Relaxed crystal structures

CoGaSb2 (Cmcm), relaxed in r2SCAN+rVV10:
{"group": "Cmcm", "cell": {"a": 3.239, "b": 6.847, "c": 15.134}, "sites": [["Co", "4c", 0, 0.0178, 0.25], ["Ga", "4a", 0, 0, 0], ["Sb", "8f", 0, 0.2925, 0.6482]]}

CoGaSb2 (Cmce), relaxed in r2SCAN+rVV10:
{"group": "Cmce", "cell": {"a": 16.364, "b": 6.189, "c": 6.182}, "sites": [["Co", "8d", 0.0738, 0, 0], ["Ga", "8f", 0, 0.1562, 0.3455], ["Sb", "16g", 0.1563, 0.3313, 0.1736]]}

CoGaSb2 (Cmce), relaxed in r2SCAN+rVV10:
{"group": "Cmce", "cell": {"a": 16.69, "b": 6.148, "c": 6.125}, "sites": [["Co", "8d", 0.1556, 0, 0], ["Ga", "8e", 0.25, 0.2213, 0.25], ["Sb", "16g", 0.0898, 0.3336, 0.1676]]}

CoGaSb2 (P-1), relaxed in r2SCAN+rVV10:
{"group": "P-1", "cell": {"a": 8.175, "b": 8.105, "c": 7.073, "alpha": 110.95, "beta": 109.8, "gamma": 112.02}, "sites": [["Co", "1h", 0.5, 0.5, 0.5], ["Co", "1d", 0.5, 0, 0], ["Co", "1c", 0, 0.5, 0], ["Co", "1b", 0, 0, 0.5], ["Ga", "2i", 0.4836, 0.1644, 0.3461], ["Sb", "2i", 0.186, 0.8653, 0.3475], ["Ga", "2i", 0.2976, 0.5044, 0.1775], ["Sb", "2i", 0.3397, 0.1969, 0.9082], ["Sb", "2i", 0.1674, 0.3199, 0.4847], ["Sb", "2i", 0.834, 0.3338, 0.1732]]}

CoGaSb2 (Pm), relaxed in r2SCAN+rVV10:
{"group": "Pm", "cell": {"a": 6.412, "b": 4.027, "c": 28.147, "beta": 89.75}, "sites": [["Sb", "1a", 0.333, 0, 0], ["Sb", "1b", 0.8289, 0.5, 0.0031], ["Co", "1a", -0.0081, 0, 0.0435], ["Co", "1b", 0.486, 0.5, 0.0457], ["Sb", "1a", 0.6447, 0, 0.0895], ["Sb", "1b", 0.1444, 0.5, 0.0907], ["Co", "1a", -0.0133, 0, 0.1355], ["Co", "1b", 0.4864, 0.5, 0.1362], ["Sb", "1a", 0.329, 0, 0.1825], ["Sb", "1b", 0.8292, 0.5, 0.1808], ["Co", "1a", -0.0214, 0, 0.2264], ["Co", "1b", 0.4903, 0.5, 0.2275], ["Sb", "1a", 0.6462, 0, 0.2794], ["Sb", "1b", 0.1388, 0.5, 0.2715], ["Co", "1a", 0.0012, 0, 0.3169], ["Co", "1b", 0.4722, 0.5, 0.3173], ["Sb", "1a", 0.3207, 0, 0.3675], ["Ga", "1b", 0.8318, 0.5, 0.3555], ["Ga", "1a", 0.4844, 0, 0.4539], ["Sb", "1b", 0.7445, 0.5, 0.4502], ["Ga", "1b", 0.9776, 0.5, 0.5266], ["Sb", "1a", 0.2366, 0, 0.5284], ["Ga", "1a", 0.4761, 0, 0.6042], ["Sb", "1b", 0.7359, 0.5, 0.6034], ["Ga", "1b", 0.9739, 0.5, 0.6796], ["Sb", "1a", 0.2335, 0, 0.6806], ["Ga", "1a", 0.4722, 0, 0.7568], ["Sb", "1b", 0.7309, 0.5, 0.756], ["Ga", "1b", 0.9749, 0.5, 0.8312], ["Sb", "1a", 0.2293, 0, 0.833], ["Ga", "1a", 0.4609, 0, 0.9098], ["Sb", "1b", 0.7204, 0.5, 0.9049]]}

CoGaSb2 (Cm), relaxed in r2SCAN+rVV10:
{"group": "Cm", "cell": {"a": 7.106, "b": 4.14, "c": 33.798, "beta": 90.23}, "sites": [["Co", "2a", 0, 0, 0], ["Co", "2a", 0.0127, 0, 0.8543], ["Co", "2a", 0.3265, 0, 0.0476], ["Co", "2a", 0.3476, 0, 0.9025], ["Co", "2a", 0.6539, 0, 0.0964], ["Co", "2a", 0.674, 0, 0.9525], ["Ga", "2a", 0.0101, 0, 0.9277], ["Ga", "2a", 0.3216, 0, 0.1178], ["Ga", "2a", 0.3371, 0, 0.9755], ["Ga", "2a", 0.6635, 0, 0.0242], ["Ga", "2a", 0.6802, 0, 0.8812], ["Ga", "2a", 0.9907, 0, 0.0732], ["Sb", "2a", 0.006, 0, 0.5753], ["Sb", "2a", 0.0152, 0, 0.7723], ["Sb", "2a", 0.327, 0, 0.2878], ["Sb", "2a", 0.3339, 0, 0.4552], ["Sb", "2a", 0.3429, 0, 0.6476], ["Sb", "2a", 0.3476, 0, 0.825], ["Sb", "2a", 0.6561, 0, 0.1709], ["Sb", "2a", 0.6618, 0, 0.3369], ["Sb", "2a", 0.6707, 0, 0.5274], ["Sb", "2a", 0.678, 0, 0.6961], ["Sb", "2a", 0.9903, 0, 0.221], ["Sb", "2a", 0.9986, 0, 0.407]]}

CoGaSb2 (Pm), relaxed in r2SCAN+rVV10:
{"group": "Pm", "cell": {"a": 6.476, "b": 4.084, "c": 68.61, "beta": 90.02}, "sites": [["Sb", "1a", 0.333, 0, 0], ["Sb", "1b", 0.8268, 0.5, 0.0016], ["Co", "1a", 0.6684, 0, 0.0191], ["Co", "1b", 0.1737, 0.5, 0.0172], ["Sb", "1a", 0.0173, 0, 0.0362], ["Sb", "1b", 0.5087, 0.5, 0.0364], ["Co", "1a", 0.6706, 0, 0.0557], ["Co", "1b", 0.1694, 0.5, 0.0547], ["Sb", "1a", 0.3202, 0, 0.0733], ["Sb", "1b", 0.8348, 0.5, 0.0734], ["Co", "1a", 0.6705, 0, 0.0919], ["Co", "1b", 0.1707, 0.5, 0.0918], ["Sb", "1a", 0.0195, 0, 0.1102], ["Sb", "1b", 0.5082, 0.5, 0.1103], ["Co", "1a", 0.6707, 0, 0.1286], ["Co", "1b", 0.1708, 0.5, 0.1286], ["Sb", "1a", 0.3222, 0, 0.147], ["Sb", "1b", 0.8331, 0.5, 0.147], ["Co", "1a", 0.671, 0, 0.1655], ["Co", "1b", 0.1707, 0.5, 0.1654], ["Sb", "1a", 0.02, 0, 0.1838], ["Sb", "1b", 0.5079, 0.5, 0.1838], ["Co", "1a", 0.6708, 0, 0.2022], ["Co", "1b", 0.1711, 0.5, 0.2022], ["Sb", "1a", 0.3222, 0, 0.2207], ["Sb", "1b", 0.834, 0.5, 0.2206], ["Co", "1a", 0.6715, 0, 0.239], ["Co", "1b", 0.1711, 0.5, 0.239], ["Sb", "1a", 0.0196, 0, 0.2574], ["Sb", "1b", 0.509, 0.5, 0.2574], ["Co", "1a", 0.6703, 0, 0.2758], ["Co", "1b", 0.1714, 0.5, 0.2758], ["Sb", "1a", 0.3203, 0, 0.2944], ["Sb", "1b", 0.8347, 0.5, 0.2941], ["Co", "1a", 0.6706, 0, 0.312], ["Co", "1b", 0.1716, 0.5, 0.3127], ["Sb", "1a", 0.0191, 0, 0.3319], ["Sb", "1b", 0.5065, 0.5, 0.332], ["Co", "1a", 0.6681, 0, 0.3469], ["Co", "1b", 0.1661, 0.5, 0.3496], ["Sb", "1a", 0.3306, 0, 0.3679], ["Ga", "1b", 0.8364, 0.5, 0.3656], ["Ga", "1a", 0.4673, 0, 0.4044], ["Sb", "1b", 0.7206, 0.5, 0.4034], ["Ga", "1b", 0.9623, 0.5, 0.4342], ["Sb", "1a", 0.2151, 0, 0.4345], ["Ga", "1a", 0.4609, 0, 0.4653], ["Sb", "1b", 0.7168, 0.5, 0.4653], ["Ga", "1b", 0.9603, 0.5, 0.4963], ["Sb", "1a", 0.2168, 0, 0.4965], ["Ga", "1a", 0.46, 0, 0.5275], ["Sb", "1b", 0.7165, 0.5, 0.5275], ["Ga", "1b", 0.9596, 0.5, 0.5586], ["Sb", "1a", 0.2161, 0, 0.5587], ["Ga", "1a", 0.4594, 0, 0.5898], ["Sb", "1b", 0.7157, 0.5, 0.5898], ["Ga", "1b", 0.9592, 0.5, 0.6209], ["Sb", "1a", 0.2155, 0, 0.621], ["Ga", "1a", 0.4591, 0, 0.6521], ["Sb", "1b", 0.7153, 0.5, 0.6521], ["Ga", "1b", 0.959, 0.5, 0.6832], ["Sb", "1a", 0.2151, 0, 0.6832], ["Ga", "1a", 0.4589, 0, 0.7143], ["Sb", "1b", 0.715, 0.5, 0.7143], ["Ga", "1b", 0.9589, 0.5, 0.7455], ["Sb", "1a", 0.215, 0, 0.7455], ["Ga", "1a", 0.4589, 0, 0.7766], ["Sb", "1b", 0.7149, 0.5, 0.7766], ["Ga", "1b", 0.959, 0.5, 0.8077], ["Sb", "1a", 0.215, 0, 0.8077], ["Ga", "1a", 0.4589, 0, 0.8389], ["Sb", "1b", 0.7149, 0.5, 0.8388], ["Ga", "1b", 0.9592, 0.5, 0.8699], ["Sb", "1a", 0.2152, 0, 0.87], ["Ga", "1a", 0.4592, 0, 0.9011], ["Sb", "1b", 0.7142, 0.5, 0.9009], ["Ga", "1b", 0.9638, 0.5, 0.9316], ["Sb", "1a", 0.2138, 0, 0.9321], ["Ga", "1a", 0.4538, 0, 0.9631], ["Sb", "1b", 0.7069, 0.5, 0.9614]]}

CoGaSb2 (P21/c), relaxed in r2SCAN+rVV10:
{"group": "P2_1/c", "cell": {"a": 37.967, "b": 6.369, "c": 6.496, "beta": 90.91}, "sites": [["Co", "4e", 0.1622, -0.0038, 0.7589], ["Co", "4e", 0.3135, -0.0002, 0.3206], ["Co", "4e", 0.4651, -0.0002, 0.8823], ["Co", "4e", 0.6167, -0.0002, 0.4435], ["Co", "4e", 0.7685, -0.0016, 0.007], ["Sb", "4e", 0.1727, 0.355, 0.6085], ["Sb", "4e", 0.3254, 0.3564, 0.1708], ["Sb", "4e", 0.477, 0.3567, 0.7328], ["Sb", "4e", 0.6286, 0.3566, 0.294], ["Sb", "4e", 0.7798, 0.3552, 0.857], ["Sb", "4e", 0.1442, 0.6448, 0.9047], ["Sb", "4e", 0.2949, 0.639, 0.4618], ["Sb", "4e", 0.4465, 0.6397, 0.0236], ["Sb", "4e", 0.5982, 0.6396, 0.5848], ["Sb", "4e", 0.7499, 0.6396, 0.1492], ["Ga", "4e", 0.1037, 0.0992, 0.8031], ["Ga", "4e", 0.0804, 0.4737, 0.7965], ["Ga", "4e", 0.0571, 0.8559, -0.0384], ["Ga", "4e", 0.0358, 0.4885, 0.0891], ["Ga", "4e", 0.0112, 0.3744, 0.6536]]}

CoGaSb2 (P21), relaxed in r2SCAN+rVV10:
{"group": "P2_1", "cell": {"a": 41.023, "b": 6.314, "c": 6.432, "beta": 94.75}, "sites": [["Ga", "2a", 0.0038, 0.1273, 0.9017], ["Ga", "2a", 0.0014, 0.8162, 0.5935], ["Co", "2a", 0.0414, 0.1282, 0.6007], ["Co", "2a", 0.035, 0.812, 0.9268], ["Ga", "2a", 0.0416, 0.4769, 0.7475], ["Ga", "2a", 0.0429, -0.0387, 0.2738], ["Ga", "2a", 0.0695, 0.152, 0.9535], ["Ga", "2a", 0.0774, 0.8492, 0.6928], ["Ga", "2a", 0.0655, 0.5591, 0.1396], ["Ga", "2a", 0.0867, 0.3268, 0.4435], ["Sb", "2a", 0.1274, 0.6078, 0.6674], ["Sb", "2a", 0.1258, 0.1091, 0.1823], ["Ga", "2a", 0.1615, 0.364, -0.0445], ["Ga", "2a", 0.1658, 0.8486, 0.4343], ["Sb", "2a", 0.1953, 0.1943, 0.6383], ["Sb", "2a", 0.1982, 0.5173, 0.2826], ["Sb", "2a", 0.2362, 0.7445, 0.8267], ["Sb", "2a", 0.2404, 0.9647, 0.3196], ["Co", "2a", 0.2559, 0.1028, 0.689], ["Co", "2a", 0.2561, 0.606, 0.1959], ["Sb", "2a", 0.2679, 0.4647, 0.5541], ["Sb", "2a", 0.2656, 0.2536, 0.04], ["Sb", "2a", 0.3081, 0.7521, 0.0861], ["Sb", "2a", 0.309, 0.9623, 0.5865], ["Co", "2a", 0.32, 0.1093, -0.0565], ["Co", "2a", 0.3209, 0.606, 0.4448], ["Sb", "2a", 0.3381, 0.4676, 0.8125], ["Sb", "2a", 0.3379, 0.2478, 0.3093], ["Sb", "2a", 0.3791, 0.7475, 0.4379], ["Sb", "2a", 0.3789, 0.9684, 0.9386], ["Co", "2a", 0.3968, 0.107, 0.305], ["Co", "2a", 0.3967, 0.6089, 0.8055], ["Sb", "2a", 0.4081, 0.4642, 0.1617], ["Sb", "2a", 0.4079, 0.2513, 0.6612], ["Sb", "2a", 0.4504, 0.7518, 0.7137], ["Sb", "2a", 0.4505, 0.9641, 0.2135], ["Co", "2a", 0.4619, 0.1086, 0.5698], ["Co", "2a", 0.462, 0.6074, 0.0698], ["Sb", "2a", 0.4794, 0.4679, 0.4363], ["Sb", "2a", 0.4794, 0.2481, 0.9362]]}

CoGaSb2 (P1), relaxed in r2SCAN+rVV10:
{"group": "P1", "cell": {"a": 41.154, "b": 6.312, "c": 6.422, "alpha": 89.51, "beta": 89.47, "gamma": 92.27}, "sites": [["Ga", "1a", 0.9302, 0.937, 0.608], ["Ga", "1a", 0.9306, 0.1659, 0.2016], ["Co", "1a", 0.9613, 0.612, 0.627], ["Co", "1a", 0.9575, 0.9238, 0.9541], ["Ga", "1a", 0.9608, 0.7631, 0.2902], ["Ga", "1a", 0.9542, 0.2741, 0.7781], ["Ga", "1a", 0.9888, 0.5997, 0.9484], ["Ga", "1a", -0.0026, 0.4099, 0.4402], ["Ga", "1a", -0.0019, 0.1161, 0.1314], ["Ga", "1a", 0.9981, 0.9208, 0.6582], ["Co", "1a", 0.0371, 0.1203, 0.4516], ["Co", "1a", 0.0312, 0.4304, 0.1253], ["Ga", "1a", 0.0385, 0.2919, 0.7773], ["Ga", "1a", 0.0367, 0.7726, 0.2971], ["Ga", "1a", 0.0647, 0.103, 0.1103], ["Ga", "1a", 0.0803, 0.9206, 0.6218], ["Ga", "1a", 0.0577, 0.6948, 0.9155], ["Ga", "1a", 0.0737, 0.4078, 0.3726], ["Sb", "1a", 0.123, 0.6594, 0.4398], ["Sb", "1a", 0.1207, 0.1176, 0.9023], ["Ga", "1a", 0.1574, 0.4058, 0.682], ["Ga", "1a", 0.1574, 0.8825, 0.1489], ["Sb", "1a", 0.19, 0.1545, 0.4126], ["Sb", "1a", 0.1956, 0.6443, 0.9227], ["Ga", "1a", 0.231, 0.4028, 0.1734], ["Ga", "1a", 0.2263, 0.9142, 0.659], ["Sb", "1a", 0.2642, 0.6816, 0.421], ["Sb", "1a", 0.2641, 0.1566, 0.9042], ["Ga", "1a", 0.2999, 0.4343, 0.6667], ["Ga", "1a", 0.302, 0.9306, 0.1608], ["Sb", "1a", 0.3335, 0.2759, 0.3377], ["Sb", "1a", 0.3343, 0.6056, 0.983], ["Sb", "1a", 0.3737, 0.8424, 0.5081], ["Sb", "1a", 0.3788, 0.0619, 1.0003], ["Co", "1a", 0.3936, 0.2053, 0.3589], ["Co", "1a", 0.3929, 0.7075, 0.8662], ["Sb", "1a", 0.4049, 0.5711, 0.2172], ["Sb", "1a", 0.4028, 0.3595, 0.7031], ["Sb", "1a", 0.4449, 0.8681, 0.7255], ["Sb", "1a", 0.4464, 0.0788, 0.2259], ["Co", "1a", 0.4571, 0.229, 0.5764], ["Co", "1a", 0.4578, 0.7256, 0.077], ["Sb", "1a", 0.475, 0.5921, 0.4346], ["Sb", "1a", 0.4748, 0.3728, 0.9309], ["Sb", "1a", 0.5158, 0.883, 1.0357], ["Sb", "1a", 0.5155, 0.1038, 0.5376], ["Co", "1a", 0.5334, 0.2475, 0.8931], ["Co", "1a", 0.5332, 0.7495, 0.3933], ["Sb", "1a", 0.5446, 0.608, 0.7433], ["Sb", "1a", 0.5444, 0.3951, 0.2424], ["Sb", "1a", 0.5867, 0.9073, 0.2699], ["Sb", "1a", 0.5868, 0.1194, 0.7704], ["Co", "1a", 0.5982, 0.2675, 0.1196], ["Co", "1a", 0.5982, 0.7662, 0.6199], ["Sb", "1a", 0.6156, 0.6318, 0.9762], ["Sb", "1a", 0.6155, 0.412, 0.4754], ["Sb", "1a", 0.6565, 0.143, 0.0794], ["Sb", "1a", 0.6564, 0.9232, 0.5788], ["Co", "1a", 0.6741, 0.7887, 0.9348], ["Co", "1a", 0.6739, 0.2873, 0.4355], ["Sb", "1a", 0.6853, 0.435, 0.7843], ["Sb", "1a", 0.6852, 0.6476, 0.2853], ["Sb", "1a", 0.7275, 0.1588, 0.3129], ["Sb", "1a", 0.7276, 0.9466, 0.8114], ["Co", "1a", 0.7385, 0.8056, 0.1619], ["Co", "1a", 0.739, 0.307, 0.6616], ["Sb", "1a", 0.7562, 0.451, 1.0181], ["Sb", "1a", 0.7565, 0.6711, 0.5173], ["Sb", "1a", 0.7976, 0.1832, 0.6222], ["Sb", "1a", 0.797, 0.9636, 0.1216], ["Co", "1a", 0.8144, 0.8279, 0.4761], ["Co", "1a", 0.8149, 0.3266, 0.9788], ["Sb", "1a", 0.8268, 0.4765, 0.326], ["Sb", "1a", 0.8247, 0.6852, 0.8293], ["Sb", "1a", 0.8698, 0.203, 0.8592], ["Sb", "1a", 0.8686, 0.9899, 0.3573], ["Co", "1a", 0.8761, 0.8444, 0.7069], ["Co", "1a", 0.8816, 0.3555, 0.2098], ["Sb", "1a", 0.8995, 0.5044, 0.5629], ["Sb", "1a", 0.8989, 0.7206, 1.0473]]}

CoGaSb2 (P212121), relaxed in r2SCAN+rVV10:
{"group": "P2_12_12_1", "cell": {"a": 5.659, "b": 5.784, "c": 10.527}, "sites": [["Co", "4a", 0.2458, 0.1708, 0.3413], ["Ga", "4a", 0.0299, 0.9247, 0.2238], ["Sb", "4a", 0.0535, 0.6456, 0.6496], ["Sb", "4a", 0.0666, 0.556, 0.9964]]}
